Relaxed crystal structures

Mn6Fe7 (P-1), relaxed in r2SCAN:
{"group": "P-1", "cell": {"a": 4.875, "b": 4.775, "c": 7.305, "alpha": 87.24, "beta": 102.64, "gamma": 85.39}, "sites": [["Fe", "1a", 0, 0, 0], ["Fe", "2i", 0.461, 0.2172, 0.073], ["Mn", "2i", 0.9166, 0.4625, 0.1541], ["Fe", "2i", 0.3918, 0.6924, 0.2173], ["Fe", "2i", 0.8121, 0.928, 0.2936], ["Mn", "2i", 0.2912, 0.1406, 0.3769], ["Mn", "2i", 0.7719, 0.387, 0.4701]]}

Mn6Fe7 (Cm), relaxed in r2SCAN:
{"group": "Cm", "cell": {"a": 7.912, "b": 4.891, "c": 8.866, "beta": 107.35}, "sites": [["Mn", "2a", 0, 0, 0], ["Mn", "2a", 0.1796, 0, 0.5157], ["Mn", "4b", 0.2476, 0.2518, 0.9756], ["Mn", "4b", 0.4272, 0.2471, 0.5201], ["Fe", "2a", 0.0852, 0, 0.7529], ["Fe", "2a", 0.267, 0, 0.2486], ["Fe", "2a", 0.4363, 0, 0.7987], ["Fe", "2a", 0.5427, 0, 0.1149], ["Fe", "2a", 0.633, 0, 0.3814], ["Fe", "2a", 0.7398, 0, 0.6968], ["Fe", "2a", 0.9126, 0, 0.254]]}
